Relaxed crystal structures

La3SbSe6 (Cmc21), relaxed in r2SCAN+rVV10:
{"group": "Cmc2_1", "cell": {"a": 11.512, "b": 14.414, "c": 7.29}, "sites": [["La", "4a", 0, 0.098, 0], ["La", "8b", 0.1837, 0.3997, 0.0967], ["Sb", "4a", 0, 0.3242, 0.6155], ["Se", "4a", 0, 0.2663, 0.2505], ["Se", "4a", 0, 0.49, 0.8537], ["Se", "8b", 0.1643, 0.0294, 0.2967], ["Se", "8b", 0.1649, 0.2398, 0.801]]}

TlSbSeS (P-1), relaxed in r2SCAN+rVV10:
{"group": "P-1", "cell": {"a": 6.14, "b": 6.333, "c": 7.06, "alpha": 72.11, "beta": 59.8, "gamma": 81.96}, "sites": [["Tl", "2i", 0.1156, 0.3692, 0.2161], ["Sb", "2i", 0.3737, 0.0979, 0.7585], ["Se", "2i", 0.2147, 0.839, 0.2501], ["S", "2i", 0.4432, 0.733, 0.6814]]}

TlSbSeS (P-1), relaxed in r2SCAN+rVV10:
{"group": "P-1", "cell": {"a": 6.059, "b": 6.605, "c": 11.951, "alpha": 104.43, "beta": 90.04, "gamma": 106.45}, "sites": [["Tl", "2i", 0.1285, 0.2943, 0.6746], ["Tl", "2i", 0.6298, 0.293, 0.9174], ["Sb", "2i", 0.0667, 0.2077, 0.1598], ["Sb", "2i", 0.5805, 0.2168, 0.4137], ["S", "2i", 0.1044, 0.1819, 0.9085], ["S", "2i", 0.5932, 0.1764, 0.6375], ["Se", "2i", 0.0204, 0.2289, 0.3904], ["Se", "2i", 0.5037, 0.217, 0.1735]]}
